Relaxed structures from a DFT study of these cases:
- a 2-atom Sn cluster on Ru(0001)
- a single Sn adatom on Ru(0001)
- a 3-atom Sn cluster on Ru(0001)
- a 4-atom Sn cluster on Ru(0001)
- a 5-atom Sn cluster on Ru(0001)
- a 6-atom Sn cluster on Ru(0001)

They can include metastable forms and reference structures, such as a clean host or a free molecule. Learned potentials proposed many of the starting structures, and made any amorphous part.

A slab (Ru64Sn), relaxed in r2SCAN+rVV10 with the first 32 atoms held:
65
Lattice="10.7864 0 0 5.3932 9.3413 0 0 0 24.9" pbc="T T F"
Ru 0 0 2
Ru 2.697 0 2
Ru 5.393 0 2
Ru 8.09 0 2
Ru 1.348 2.335 2
Ru 4.045 2.335 2
Ru 6.742 2.335 2
Ru 9.438 2.335 2
Ru 2.697 4.671 2
Ru 5.393 4.671 2
Ru 8.09 4.671 2
Ru 10.786 4.671 2
Ru 4.045 7.006 2
Ru 6.742 7.006 2
Ru 9.438 7.006 2
Ru 12.135 7.006 2
Ru 2.697 1.557 4.127
Ru 5.393 1.557 4.127
Ru 8.09 1.557 4.127
Ru 10.786 1.557 4.127
Ru 4.045 3.892 4.127
Ru 6.742 3.892 4.127
Ru 9.438 3.892 4.127
Ru 12.135 3.892 4.127
Ru 5.393 6.228 4.127
Ru 8.09 6.228 4.127
Ru 10.786 6.228 4.127
Ru 13.483 6.228 4.127
Ru 6.742 8.563 4.127
Ru 9.438 8.563 4.127
Ru 12.135 8.563 4.127
Ru 14.831 8.563 4.127
Ru 2.696 0 6.249
Ru 5.393 0 6.249
Ru 8.091 0 6.249
Ru 4.045 2.336 6.249
Ru 6.742 2.336 6.249
Ru 9.442 2.333 6.242
Ru 12.131 2.333 6.242
Ru 5.393 4.672 6.249
Ru 8.09 4.676 6.242
Ru 13.483 4.676 6.242
Ru 9.434 7.004 6.242
Ru 12.139 7.004 6.242
Ru 10.787 4.671 6.256
Ru 4.051 7.01 6.258
Ru 6.736 7.01 6.258
Ru 5.394 9.335 6.258
Ru 2.692 1.564 8.308
Ru 5.394 1.557 8.304
Ru 8.095 1.564 8.308
Ru 10.787 1.553 8.309
Ru 9.355 3.845 8.33
Ru 12.218 3.845 8.33
Ru 4.037 3.894 8.308
Ru 6.75 3.894 8.308
Ru 5.394 6.216 8.307
Ru 8.087 6.23 8.309
Ru 13.487 6.23 8.309
Ru 10.787 6.324 8.33
Ru 6.752 8.569 8.307
Ru 9.442 8.556 8.308
Ru 12.132 8.556 8.308
Ru 14.821 8.569 8.307
Sn 10.787 4.671 10.45

A slab (Ru64Sn), relaxed in RPBE with the first 32 atoms held:
65
Lattice="10.9376 0 0 5.4688 9.4723 0 0 0 25.2491" pbc="T T F"
Ru 0 0 2.028
Ru 2.735 0 2.028
Ru 5.469 0 2.028
Ru 8.203 0 2.028
Ru 1.367 2.368 2.028
Ru 4.102 2.368 2.028
Ru 6.837 2.368 2.028
Ru 9.57 2.368 2.028
Ru 2.735 4.737 2.028
Ru 5.469 4.737 2.028
Ru 8.203 4.737 2.028
Ru 10.937 4.737 2.028
Ru 4.102 7.104 2.028
Ru 6.836 7.104 2.028
Ru 9.57 7.104 2.028
Ru 12.305 7.104 2.028
Ru 2.735 1.579 4.185
Ru 5.469 1.579 4.185
Ru 8.203 1.579 4.185
Ru 10.937 1.579 4.185
Ru 4.102 3.947 4.185
Ru 6.836 3.947 4.185
Ru 9.57 3.947 4.185
Ru 12.305 3.947 4.185
Ru 5.469 6.315 4.185
Ru 8.203 6.315 4.185
Ru 10.937 6.315 4.185
Ru 13.672 6.315 4.185
Ru 6.837 8.683 4.185
Ru 9.57 8.683 4.185
Ru 12.305 8.683 4.185
Ru 15.039 8.683 4.185
Ru 2.734 0 6.336
Ru 5.469 0 6.335
Ru 8.204 0 6.336
Ru 4.101 2.368 6.335
Ru 6.836 2.368 6.335
Ru 9.574 2.366 6.329
Ru 12.301 2.366 6.329
Ru 5.469 4.737 6.336
Ru 8.204 4.741 6.329
Ru 10.938 4.736 6.341
Ru 13.672 4.741 6.329
Ru 4.108 7.108 6.344
Ru 6.83 7.108 6.344
Ru 9.567 7.102 6.329
Ru 12.308 7.102 6.329
Ru 5.469 9.465 6.344
Ru 2.728 1.587 8.42
Ru 5.469 1.579 8.415
Ru 8.209 1.587 8.42
Ru 10.938 1.575 8.423
Ru 4.092 3.948 8.42
Ru 6.846 3.948 8.42
Ru 9.491 3.901 8.445
Ru 12.384 3.901 8.445
Ru 5.469 6.302 8.42
Ru 8.2 6.317 8.423
Ru 13.675 6.317 8.423
Ru 10.938 6.407 8.445
Ru 6.847 8.689 8.42
Ru 9.574 8.674 8.42
Ru 12.301 8.674 8.42
Ru 15.028 8.689 8.42
Sn 10.938 4.736 10.62

A slab (Ru64Sn), relaxed in PBEsol with the first 32 atoms held:
65
Lattice="10.7644 0 0 5.3822 9.3222 0 0 0 24.8492" pbc="T T F"
Ru 0 0 1.996
Ru 2.692 0 1.996
Ru 5.382 0 1.996
Ru 8.073 0 1.996
Ru 1.345 2.33 1.996
Ru 4.037 2.33 1.996
Ru 6.728 2.33 1.996
Ru 9.419 2.33 1.996
Ru 2.692 4.662 1.996
Ru 5.382 4.662 1.996
Ru 8.073 4.662 1.996
Ru 10.764 4.662 1.996
Ru 4.037 6.992 1.996
Ru 6.728 6.992 1.996
Ru 9.419 6.992 1.996
Ru 12.11 6.992 1.996
Ru 2.692 1.554 4.119
Ru 5.382 1.554 4.119
Ru 8.073 1.554 4.119
Ru 10.764 1.554 4.119
Ru 4.037 3.884 4.119
Ru 6.728 3.884 4.119
Ru 9.419 3.884 4.119
Ru 12.11 3.884 4.119
Ru 5.382 6.215 4.119
Ru 8.073 6.215 4.119
Ru 10.764 6.215 4.119
Ru 13.456 6.215 4.119
Ru 6.728 8.546 4.119
Ru 9.419 8.546 4.119
Ru 12.11 8.546 4.119
Ru 14.801 8.546 4.119
Ru 2.691 0 6.237
Ru 5.382 0 6.237
Ru 8.074 0 6.237
Ru 4.037 2.331 6.237
Ru 6.728 2.331 6.237
Ru 9.423 2.329 6.23
Ru 12.106 2.329 6.23
Ru 5.382 4.662 6.236
Ru 8.074 4.666 6.23
Ru 10.764 4.661 6.244
Ru 13.456 4.666 6.23
Ru 4.043 6.995 6.245
Ru 6.722 6.995 6.245
Ru 9.415 6.989 6.23
Ru 12.114 6.989 6.23
Ru 5.383 9.316 6.245
Ru 2.686 1.56 8.293
Ru 5.383 1.554 8.289
Ru 8.079 1.56 8.293
Ru 10.765 1.55 8.294
Ru 9.336 3.837 8.315
Ru 12.193 3.837 8.315
Ru 4.029 3.886 8.293
Ru 6.736 3.886 8.293
Ru 5.383 6.203 8.292
Ru 8.07 6.217 8.294
Ru 13.459 6.217 8.294
Ru 10.765 6.311 8.315
Ru 9.422 8.538 8.293
Ru 12.107 8.538 8.293
Ru 6.739 8.552 8.293
Ru 14.791 8.552 8.292
Sn 10.765 4.661 10.431

A slab (Ru64Sn2), relaxed in r2SCAN+rVV10 with the first 32 atoms held:
66
Lattice="10.7864 0 0 5.3932 9.3413 0 0 0 24.9" pbc="T T F"
Ru 0 0 2
Ru 2.697 0 2
Ru 5.393 0 2
Ru 8.09 0 2
Ru 1.348 2.335 2
Ru 4.045 2.335 2
Ru 6.742 2.335 2
Ru 9.438 2.335 2
Ru 2.697 4.671 2
Ru 5.393 4.671 2
Ru 8.09 4.671 2
Ru 10.786 4.671 2
Ru 4.045 7.006 2
Ru 6.742 7.006 2
Ru 9.438 7.006 2
Ru 12.135 7.006 2
Ru 2.697 1.557 4.127
Ru 5.393 1.557 4.127
Ru 8.09 1.557 4.127
Ru 10.786 1.557 4.127
Ru 4.045 3.892 4.127
Ru 6.742 3.892 4.127
Ru 9.438 3.892 4.127
Ru 12.135 3.892 4.127
Ru 5.393 6.228 4.127
Ru 8.09 6.228 4.127
Ru 10.786 6.228 4.127
Ru 13.483 6.228 4.127
Ru 6.742 8.563 4.127
Ru 9.438 8.563 4.127
Ru 12.135 8.563 4.127
Ru 14.831 8.563 4.127
Ru 2.693 0.002 6.243
Ru 8.095 0.009 6.243
Ru 4.042 2.333 6.241
Ru 6.746 2.332 6.243
Ru 5.393 4.671 6.247
Ru 8.095 4.67 6.242
Ru 10.782 4.663 6.243
Ru 6.742 7.011 6.241
Ru 12.13 7.009 6.23
Ru 5.4 0.002 6.251
Ru 10.784 0.002 6.255
Ru 9.444 2.332 6.265
Ru 12.132 2.337 6.254
Ru 13.481 4.672 6.251
Ru 9.44 7 6.252
Ru 14.83 7.007 6.251
Ru 2.694 1.554 8.308
Ru 5.378 1.629 8.326
Ru 8.089 1.561 8.311
Ru 10.795 1.554 8.308
Ru 4.047 3.89 8.304
Ru 6.746 3.89 8.306
Ru 9.435 3.892 8.31
Ru 12.138 3.9 8.307
Ru 5.396 6.228 8.304
Ru 8.018 6.205 8.326
Ru 10.847 6.19 8.335
Ru 13.469 6.237 8.308
Ru 12.197 8.53 8.333
Ru 6.743 8.566 8.31
Ru 9.41 8.581 8.33
Ru 14.828 8.557 8.308
Sn 5.483 0.145 10.539
Sn 9.351 6.863 10.538

A slab (Ru64Sn2), relaxed in r2SCAN+rVV10 with the first 32 atoms held:
66
Lattice="10.7864 0 0 5.3932 9.3413 0 0 0 24.9" pbc="T T F"
Ru 0 0 2
Ru 2.697 0 2
Ru 5.393 0 2
Ru 8.09 0 2
Ru 1.348 2.335 2
Ru 4.045 2.335 2
Ru 6.742 2.335 2
Ru 9.438 2.335 2
Ru 2.697 4.671 2
Ru 5.393 4.671 2
Ru 8.09 4.671 2
Ru 10.786 4.671 2
Ru 4.045 7.006 2
Ru 6.742 7.006 2
Ru 9.438 7.006 2
Ru 12.135 7.006 2
Ru 2.697 1.557 4.127
Ru 5.393 1.557 4.127
Ru 8.09 1.557 4.127
Ru 10.786 1.557 4.127
Ru 4.045 3.892 4.127
Ru 6.742 3.892 4.127
Ru 9.438 3.892 4.127
Ru 12.135 3.892 4.127
Ru 5.393 6.228 4.127
Ru 8.09 6.228 4.127
Ru 10.786 6.228 4.127
Ru 13.483 6.228 4.127
Ru 6.742 8.563 4.127
Ru 9.438 8.563 4.127
Ru 12.135 8.563 4.127
Ru 14.831 8.563 4.127
Ru 1.349 2.334 6.246
Ru 4.045 2.323 6.239
Ru 6.74 2.334 6.246
Ru 5.401 4.675 6.237
Ru 13.476 4.675 6.237
Ru 4.045 7.006 6.241
Ru 6.745 7.004 6.234
Ru 12.131 7.004 6.234
Ru 8.095 9.339 6.242
Ru 10.782 9.339 6.242
Ru 0.004 0.002 6.252
Ru 8.086 0.002 6.252
Ru 9.438 2.335 6.252
Ru 8.096 4.674 6.257
Ru 10.781 4.674 6.257
Ru 9.438 6.998 6.262
Ru 2.629 1.524 8.337
Ru 5.461 1.524 8.337
Ru 8.08 1.556 8.31
Ru 10.797 1.556 8.31
Ru 4.045 3.934 8.3
Ru 6.753 3.892 8.316
Ru 9.439 3.886 8.304
Ru 12.123 3.892 8.316
Ru 5.413 6.227 8.328
Ru 8.079 6.229 8.309
Ru 10.798 6.229 8.309
Ru 13.465 6.227 8.328
Ru 6.744 8.57 8.304
Ru 9.439 8.556 8.305
Ru 12.133 8.57 8.305
Ru 14.832 8.566 8.302
Sn 4.045 2.332 10.509
Sn 4.047 5.469 10.579

A slab (Ru64Sn2), relaxed in r2SCAN+rVV10 with the first 32 atoms held:
66
Lattice="10.7864 0 0 5.3932 9.3413 0 0 0 24.9" pbc="T T F"
Ru 0 0 2
Ru 2.697 0 2
Ru 5.393 0 2
Ru 8.09 0 2
Ru 1.348 2.335 2
Ru 4.045 2.335 2
Ru 6.742 2.335 2
Ru 9.438 2.335 2
Ru 2.697 4.671 2
Ru 5.393 4.671 2
Ru 8.09 4.671 2
Ru 10.786 4.671 2
Ru 4.045 7.006 2
Ru 6.742 7.006 2
Ru 9.438 7.006 2
Ru 12.135 7.006 2
Ru 2.697 1.557 4.127
Ru 5.393 1.557 4.127
Ru 8.09 1.557 4.127
Ru 10.786 1.557 4.127
Ru 4.045 3.892 4.127
Ru 6.742 3.892 4.127
Ru 9.438 3.892 4.127
Ru 12.135 3.892 4.127
Ru 5.393 6.228 4.127
Ru 8.09 6.228 4.127
Ru 10.786 6.228 4.127
Ru 13.483 6.228 4.127
Ru 6.742 8.563 4.127
Ru 9.438 8.563 4.127
Ru 12.135 8.563 4.127
Ru 14.831 8.563 4.127
Ru 0.003 0.007 6.24
Ru 5.392 0.004 6.23
Ru 6.749 2.345 6.243
Ru 12.134 2.339 6.243
Ru 2.695 4.67 6.241
Ru 5.4 4.669 6.242
Ru 4.048 7.008 6.247
Ru 6.75 7.006 6.242
Ru 9.436 7 6.243
Ru 8.091 0.003 6.251
Ru 4.055 2.338 6.252
Ru 9.439 2.339 6.254
Ru 8.098 4.669 6.264
Ru 10.787 4.673 6.254
Ru 12.136 7.009 6.251
Ru 8.095 9.337 6.252
Ru 5.457 1.527 8.334
Ru 2.67 1.575 8.33
Ru 8.089 1.553 8.307
Ru 10.79 1.561 8.309
Ru 6.742 3.896 8.311
Ru 9.447 3.889 8.307
Ru 12.136 3.892 8.309
Ru 4.033 3.964 8.325
Ru 5.4 6.227 8.305
Ru 8.089 6.229 8.311
Ru 10.792 6.235 8.307
Ru 13.486 6.227 8.304
Ru 6.676 8.542 8.326
Ru 9.498 8.527 8.334
Ru 12.124 8.572 8.308
Ru 14.836 8.564 8.304
Sn 4.13 2.482 10.54
Sn 8.008 9.196 10.54

A slab (Ru64Sn2), relaxed in r2SCAN+rVV10 with the first 32 atoms held:
66
Lattice="10.7864 0 0 5.3932 9.3413 0 0 0 24.9" pbc="T T F"
Ru 0 0 2
Ru 2.697 0 2
Ru 5.393 0 2
Ru 8.09 0 2
Ru 1.348 2.335 2
Ru 4.045 2.335 2
Ru 6.742 2.335 2
Ru 9.438 2.335 2
Ru 2.697 4.671 2
Ru 5.393 4.671 2
Ru 8.09 4.671 2
Ru 10.786 4.671 2
Ru 4.045 7.006 2
Ru 6.742 7.006 2
Ru 9.438 7.006 2
Ru 12.135 7.006 2
Ru 2.697 1.557 4.127
Ru 5.393 1.557 4.127
Ru 8.09 1.557 4.127
Ru 10.786 1.557 4.127
Ru 4.045 3.892 4.127
Ru 6.742 3.892 4.127
Ru 9.438 3.892 4.127
Ru 12.135 3.892 4.127
Ru 5.393 6.228 4.127
Ru 8.09 6.228 4.127
Ru 10.786 6.228 4.127
Ru 13.483 6.228 4.127
Ru 6.742 8.563 4.127
Ru 9.438 8.563 4.127
Ru 12.135 8.563 4.127
Ru 14.831 8.563 4.127
Ru 2.697 0.001 6.248
Ru 4.049 2.337 6.241
Ru 6.751 2.339 6.234
Ru 12.136 2.341 6.231
Ru 5.396 4.675 6.248
Ru 8.098 4.674 6.23
Ru 13.482 4.673 6.231
Ru 9.443 7.003 6.231
Ru 10.791 9.336 6.234
Ru 0.002 0.002 6.254
Ru 8.094 0.001 6.256
Ru 9.44 2.337 6.255
Ru 10.789 4.672 6.252
Ru 4.047 7.008 6.254
Ru 6.746 7.007 6.255
Ru 12.137 7.009 6.255
Ru 2.67 1.578 8.334
Ru 5.399 1.557 8.337
Ru 8.097 1.553 8.316
Ru 10.787 1.555 8.304
Ru 4.016 3.908 8.333
Ru 6.781 3.897 8.317
Ru 9.44 3.892 8.302
Ru 12.143 3.89 8.303
Ru 5.395 6.234 8.315
Ru 8.087 6.232 8.299
Ru 10.79 6.23 8.302
Ru 13.487 6.232 8.304
Ru 9.455 8.531 8.317
Ru 6.74 8.563 8.315
Ru 12.144 8.562 8.315
Ru 14.836 8.563 8.309
Sn 3.971 0.64 10.571
Sn 5.48 3.257 10.572

A slab (Ru64Sn2), relaxed in RPBE with the first 32 atoms held:
66
Lattice="10.9376 0 0 5.4688 9.4723 0 0 0 25.2491" pbc="T T F"
Ru 0 0 2.028
Ru 2.735 0 2.028
Ru 5.469 0 2.028
Ru 8.203 0 2.028
Ru 1.367 2.368 2.028
Ru 4.102 2.368 2.028
Ru 6.837 2.368 2.028
Ru 9.57 2.368 2.028
Ru 2.735 4.737 2.028
Ru 5.469 4.737 2.028
Ru 8.203 4.737 2.028
Ru 10.937 4.737 2.028
Ru 4.102 7.104 2.028
Ru 6.836 7.104 2.028
Ru 9.57 7.104 2.028
Ru 12.305 7.104 2.028
Ru 2.735 1.579 4.185
Ru 5.469 1.579 4.185
Ru 8.203 1.579 4.185
Ru 10.937 1.579 4.185
Ru 4.102 3.947 4.185
Ru 6.836 3.947 4.185
Ru 9.57 3.947 4.185
Ru 12.305 3.947 4.185
Ru 5.469 6.315 4.185
Ru 8.203 6.315 4.185
Ru 10.937 6.315 4.185
Ru 13.672 6.315 4.185
Ru 6.837 8.683 4.185
Ru 9.57 8.683 4.185
Ru 12.305 8.683 4.185
Ru 15.039 8.683 4.185
Ru 0.004 0.003 6.337
Ru 8.199 0.003 6.338
Ru 1.368 2.367 6.331
Ru 4.102 2.358 6.326
Ru 6.835 2.367 6.332
Ru 9.57 2.368 6.338
Ru 5.475 4.74 6.325
Ru 8.209 4.74 6.344
Ru 10.932 4.74 6.344
Ru 13.666 4.74 6.325
Ru 4.102 7.104 6.327
Ru 6.839 7.103 6.321
Ru 9.57 7.096 6.347
Ru 12.301 7.103 6.321
Ru 8.208 9.47 6.329
Ru 10.933 9.47 6.329
Ru 2.67 1.547 8.449
Ru 5.534 1.547 8.449
Ru 8.192 1.578 8.421
Ru 10.949 1.578 8.421
Ru 6.847 3.946 8.429
Ru 9.57 3.94 8.416
Ru 12.293 3.946 8.429
Ru 4.102 3.991 8.428
Ru 5.483 6.313 8.44
Ru 8.191 6.316 8.421
Ru 10.95 6.316 8.421
Ru 13.658 6.313 8.44
Ru 6.838 8.692 8.416
Ru 9.57 8.677 8.417
Ru 12.302 8.692 8.416
Ru 15.039 8.686 8.414
Sn 4.102 2.346 10.677
Sn 4.101 5.567 10.748

A slab (Ru64Sn2), relaxed in PBEsol with the first 32 atoms held:
66
Lattice="10.7644 0 0 5.3822 9.3222 0 0 0 24.8492" pbc="T T F"
Ru 0 0 1.996
Ru 2.692 0 1.996
Ru 5.382 0 1.996
Ru 8.073 0 1.996
Ru 1.345 2.33 1.996
Ru 4.037 2.33 1.996
Ru 6.728 2.33 1.996
Ru 9.419 2.33 1.996
Ru 2.692 4.662 1.996
Ru 5.382 4.662 1.996
Ru 8.073 4.662 1.996
Ru 10.764 4.662 1.996
Ru 4.037 6.992 1.996
Ru 6.728 6.992 1.996
Ru 9.419 6.992 1.996
Ru 12.11 6.992 1.996
Ru 2.692 1.554 4.119
Ru 5.382 1.554 4.119
Ru 8.073 1.554 4.119
Ru 10.764 1.554 4.119
Ru 4.037 3.884 4.119
Ru 6.728 3.884 4.119
Ru 9.419 3.884 4.119
Ru 12.11 3.884 4.119
Ru 5.382 6.215 4.119
Ru 8.073 6.215 4.119
Ru 10.764 6.215 4.119
Ru 13.456 6.215 4.119
Ru 6.728 8.546 4.119
Ru 9.419 8.546 4.119
Ru 12.11 8.546 4.119
Ru 14.801 8.546 4.119
Ru 0.004 0.002 6.239
Ru 8.07 0.002 6.24
Ru 1.347 2.329 6.234
Ru 4.037 2.318 6.227
Ru 6.727 2.329 6.234
Ru 9.419 2.33 6.239
Ru 5.39 4.666 6.224
Ru 8.079 4.665 6.245
Ru 10.759 4.665 6.245
Ru 13.448 4.666 6.224
Ru 4.037 6.992 6.229
Ru 6.731 6.99 6.222
Ru 9.419 6.984 6.249
Ru 12.106 6.99 6.222
Ru 8.079 9.32 6.23
Ru 10.76 9.32 6.23
Ru 2.624 1.521 8.322
Ru 5.45 1.521 8.322
Ru 8.064 1.552 8.295
Ru 10.775 1.553 8.295
Ru 4.037 3.926 8.285
Ru 6.74 3.884 8.301
Ru 9.419 3.878 8.289
Ru 12.099 3.884 8.301
Ru 5.402 6.214 8.313
Ru 8.062 6.216 8.294
Ru 10.776 6.216 8.294
Ru 13.437 6.214 8.313
Ru 9.419 8.539 8.29
Ru 14.801 8.548 8.287
Ru 6.73 8.553 8.289
Ru 12.108 8.553 8.29
Sn 4.037 2.328 10.49
Sn 4.039 5.458 10.559

A slab (Ru64Sn3), relaxed in r2SCAN+rVV10 with the first 32 atoms held:
67
Lattice="10.7864 0 0 5.3932 9.3413 0 0 0 24.9" pbc="T T F"
Ru 0 0 2
Ru 2.697 0 2
Ru 5.393 0 2
Ru 8.09 0 2
Ru 1.348 2.335 2
Ru 4.045 2.335 2
Ru 6.742 2.335 2
Ru 9.438 2.335 2
Ru 2.697 4.671 2
Ru 5.393 4.671 2
Ru 8.09 4.671 2
Ru 10.786 4.671 2
Ru 4.045 7.006 2
Ru 6.742 7.006 2
Ru 9.438 7.006 2
Ru 12.135 7.006 2
Ru 2.697 1.557 4.127
Ru 5.393 1.557 4.127
Ru 8.09 1.557 4.127
Ru 10.786 1.557 4.127
Ru 4.045 3.892 4.127
Ru 6.742 3.892 4.127
Ru 9.438 3.892 4.127
Ru 12.135 3.892 4.127
Ru 5.393 6.228 4.127
Ru 8.09 6.228 4.127
Ru 10.786 6.228 4.127
Ru 13.483 6.228 4.127
Ru 6.742 8.563 4.127
Ru 9.438 8.563 4.127
Ru 12.135 8.563 4.127
Ru 14.831 8.563 4.127
Ru 2.707 0.006 6.245
Ru 8.085 0.006 6.245
Ru 1.357 2.335 6.241
Ru 9.435 2.334 6.241
Ru 2.704 4.669 6.241
Ru 5.396 4.664 6.245
Ru 8.087 4.669 6.241
Ru 10.79 4.673 6.24
Ru 4.05 7.01 6.241
Ru 6.742 7.01 6.241
Ru 9.441 7.014 6.241
Ru 12.137 7.014 6.241
Ru 5.396 9.34 6.241
Ru 5.396 0.007 6.262
Ru 4.052 2.335 6.262
Ru 6.74 2.335 6.262
Ru 2.7 1.563 8.309
Ru 5.395 1.558 8.312
Ru 8.091 1.564 8.308
Ru 10.788 1.612 8.315
Ru 4.043 3.89 8.308
Ru 6.748 3.89 8.308
Ru 9.438 3.892 8.299
Ru 12.14 3.893 8.299
Ru 8.138 6.202 8.315
Ru 10.789 6.232 8.299
Ru 13.439 6.202 8.315
Ru 9.445 8.563 8.309
Ru 12.132 8.562 8.308
Ru 5.395 6.199 8.355
Ru 6.77 8.579 8.355
Ru 14.808 8.58 8.355
Sn 10.793 0.251 10.595
Sn 6.958 6.88 10.595
Sn 14.615 6.886 10.595

A slab (Ru64Sn3), relaxed in r2SCAN+rVV10 with the first 32 atoms held:
67
Lattice="10.7864 0 0 5.3932 9.3413 0 0 0 24.9" pbc="T T F"
Ru 0 0 2
Ru 2.697 0 2
Ru 5.393 0 2
Ru 8.09 0 2
Ru 1.348 2.335 2
Ru 4.045 2.335 2
Ru 6.742 2.335 2
Ru 9.438 2.335 2
Ru 2.697 4.671 2
Ru 5.393 4.671 2
Ru 8.09 4.671 2
Ru 10.786 4.671 2
Ru 4.045 7.006 2
Ru 6.742 7.006 2
Ru 9.438 7.006 2
Ru 12.135 7.006 2
Ru 2.697 1.557 4.127
Ru 5.393 1.557 4.127
Ru 8.09 1.557 4.127
Ru 10.786 1.557 4.127
Ru 4.045 3.892 4.127
Ru 6.742 3.892 4.127
Ru 9.438 3.892 4.127
Ru 12.135 3.892 4.127
Ru 5.393 6.228 4.127
Ru 8.09 6.228 4.127
Ru 10.786 6.228 4.127
Ru 13.483 6.228 4.127
Ru 6.742 8.563 4.127
Ru 9.438 8.563 4.127
Ru 12.135 8.563 4.127
Ru 14.831 8.563 4.127
Ru 2.7 0.003 6.234
Ru 5.396 0.001 6.234
Ru 8.087 0.002 6.234
Ru 10.783 0.003 6.234
Ru 6.741 2.333 6.234
Ru 5.393 4.666 6.233
Ru 8.09 4.666 6.234
Ru 6.742 7.006 6.249
Ru 9.442 7.008 6.234
Ru 14.827 7.008 6.234
Ru 1.348 2.334 6.257
Ru 4.044 2.336 6.256
Ru 9.439 2.336 6.256
Ru 2.698 4.671 6.257
Ru 10.785 4.671 6.257
Ru 12.134 7.005 6.256
Ru 2.698 1.572 8.312
Ru 5.39 1.559 8.297
Ru 8.093 1.559 8.297
Ru 10.786 1.571 8.311
Ru 4.033 3.885 8.312
Ru 6.742 3.86 8.313
Ru 9.45 3.884 8.311
Ru 12.136 3.893 8.309
Ru 10.8 6.222 8.312
Ru 13.47 6.221 8.311
Ru 9.466 8.579 8.314
Ru 12.135 8.559 8.297
Ru 14.804 8.579 8.313
Ru 5.385 6.223 8.351
Ru 8.097 6.223 8.351
Ru 6.742 8.572 8.351
Sn 6.739 5.205 10.609
Sn 5.182 7.906 10.609
Sn 8.301 7.905 10.609

A slab (Ru64Sn3), relaxed in r2SCAN+rVV10 with the first 32 atoms held:
67
Lattice="10.7864 0 0 5.3932 9.3413 0 0 0 24.9" pbc="T T F"
Ru 0 0 2
Ru 2.697 0 2
Ru 5.393 0 2
Ru 8.09 0 2
Ru 1.348 2.335 2
Ru 4.045 2.335 2
Ru 6.742 2.335 2
Ru 9.438 2.335 2
Ru 2.697 4.671 2
Ru 5.393 4.671 2
Ru 8.09 4.671 2
Ru 10.786 4.671 2
Ru 4.045 7.006 2
Ru 6.742 7.006 2
Ru 9.438 7.006 2
Ru 12.135 7.006 2
Ru 2.697 1.557 4.127
Ru 5.393 1.557 4.127
Ru 8.09 1.557 4.127
Ru 10.786 1.557 4.127
Ru 4.045 3.892 4.127
Ru 6.742 3.892 4.127
Ru 9.438 3.892 4.127
Ru 12.135 3.892 4.127
Ru 5.393 6.228 4.127
Ru 8.09 6.228 4.127
Ru 10.786 6.228 4.127
Ru 13.483 6.228 4.127
Ru 6.742 8.563 4.127
Ru 9.438 8.563 4.127
Ru 12.135 8.563 4.127
Ru 14.831 8.563 4.127
Ru 8.08 0.003 6.237
Ru 1.352 2.329 6.239
Ru 4.04 2.332 6.247
Ru 9.437 2.335 6.249
Ru 2.702 4.666 6.248
Ru 5.392 4.673 6.231
Ru 8.084 4.668 6.24
Ru 10.787 4.674 6.238
Ru 4.048 7.01 6.248
Ru 9.435 7.015 6.246
Ru 12.135 7.008 6.248
Ru 5.393 9.337 6.229
Ru 5.396 0.003 6.263
Ru 6.741 2.333 6.255
Ru 6.747 7.011 6.253
Ru 8.102 9.334 6.254
Ru 10.796 1.547 8.306
Ru 2.697 1.552 8.31
Ru 5.39 1.569 8.309
Ru 8.094 1.561 8.301
Ru 4.11 3.859 8.338
Ru 6.726 3.892 8.308
Ru 9.441 3.897 8.302
Ru 12.056 3.864 8.32
Ru 8.152 6.17 8.319
Ru 10.785 6.232 8.308
Ru 13.469 6.234 8.332
Ru 6.738 8.642 8.335
Ru 9.448 8.565 8.314
Ru 12.136 8.555 8.31
Ru 14.817 8.616 8.318
Ru 5.387 6.204 8.35
Sn 2.586 4.477 10.535
Sn 6.951 7.018 10.528
Sn 14.69 7.222 10.612

A slab (Ru64Sn3), relaxed in RPBE with the first 32 atoms held:
67
Lattice="10.9376 0 0 5.4688 9.4723 0 0 0 25.2491" pbc="T T F"
Ru 0 0 2.028
Ru 2.735 0 2.028
Ru 5.469 0 2.028
Ru 8.203 0 2.028
Ru 1.367 2.368 2.028
Ru 4.102 2.368 2.028
Ru 6.837 2.368 2.028
Ru 9.57 2.368 2.028
Ru 2.735 4.737 2.028
Ru 5.469 4.737 2.028
Ru 8.203 4.737 2.028
Ru 10.937 4.737 2.028
Ru 4.102 7.104 2.028
Ru 6.836 7.104 2.028
Ru 9.57 7.104 2.028
Ru 12.305 7.104 2.028
Ru 2.735 1.579 4.185
Ru 5.469 1.579 4.185
Ru 8.203 1.579 4.185
Ru 10.937 1.579 4.185
Ru 4.102 3.947 4.185
Ru 6.836 3.947 4.185
Ru 9.57 3.947 4.185
Ru 12.305 3.947 4.185
Ru 5.469 6.315 4.185
Ru 8.203 6.315 4.185
Ru 10.937 6.315 4.185
Ru 13.672 6.315 4.185
Ru 6.837 8.683 4.185
Ru 9.57 8.683 4.185
Ru 12.305 8.683 4.185
Ru 15.039 8.683 4.185
Ru 2.739 0.003 6.333
Ru 5.468 0.005 6.348
Ru 8.196 0.003 6.333
Ru 1.372 2.365 6.327
Ru 4.105 2.365 6.348
Ru 6.83 2.365 6.348
Ru 9.564 2.365 6.327
Ru 2.738 4.732 6.327
Ru 5.468 4.729 6.332
Ru 8.197 4.732 6.327
Ru 10.937 4.736 6.326
Ru 4.104 7.105 6.326
Ru 6.832 7.105 6.326
Ru 9.57 7.11 6.327
Ru 12.303 7.11 6.327
Ru 5.468 9.468 6.326
Ru 2.734 1.585 8.42
Ru 5.468 1.578 8.423
Ru 8.202 1.585 8.421
Ru 10.937 1.628 8.425
Ru 4.095 3.942 8.42
Ru 6.84 3.942 8.42
Ru 9.567 3.945 8.412
Ru 12.306 3.945 8.412
Ru 8.245 6.289 8.426
Ru 10.937 6.317 8.412
Ru 13.627 6.289 8.426
Ru 9.575 8.68 8.42
Ru 12.298 8.68 8.42
Ru 5.467 6.288 8.473
Ru 6.858 8.696 8.473
Ru 15.015 8.696 8.473
Sn 10.939 0.269 10.764
Sn 7.066 6.967 10.764
Sn 14.804 6.972 10.763
